Relaxed crystal structures

Ag2HgSiTe3Se (Cm), relaxed in r2SCAN+rVV10:
{"group": "Cm", "cell": {"a": 8.889, "b": 8.701, "c": 7.447, "beta": 125.55}, "sites": [["Ag", "4b", 0, 0.2259, 0], ["Hg", "2a", 0.4059, 0, 0.4877], ["Si", "2a", 0.9628, 0, 0.532], ["Te", "2a", 0.3158, 0, 0.7897], ["Te", "4b", 0.3719, 0.2748, 0.27], ["Se", "2a", 0.8376, 0, 0.7218]]}

Cu2SiTe2Se (Cmc21), relaxed in r2SCAN+rVV10:
{"group": "Cmc2_1", "cell": {"a": 12.266, "b": 6.984, "c": 6.666}, "sites": [["Cu", "8b", 0.1557, 0.1748, 0], ["Si", "4a", 0, 0.3454, 0.4969], ["Te", "8b", 0.1656, 0.1724, 0.3799], ["Se", "4a", 0, 0.3392, 0.8654]]}

Cu2SiTe2Se (Cc), relaxed in r2SCAN+rVV10:
{"group": "Cc", "cell": {"a": 7.028, "b": 12.266, "c": 6.992, "beta": 108.86}, "sites": [["Si", "4a", 0, 0.0784, 0], ["Cu", "4a", -0.0085, 0.2336, 0.5006], ["Cu", "4a", 0.0044, 0.4149, -0.0053], ["Te", "4a", 0.3759, 0.0872, 0.1099], ["Te", "4a", 0.3714, 0.2539, 0.6195], ["Se", "4a", 0.3706, 0.4241, 0.1276]]}
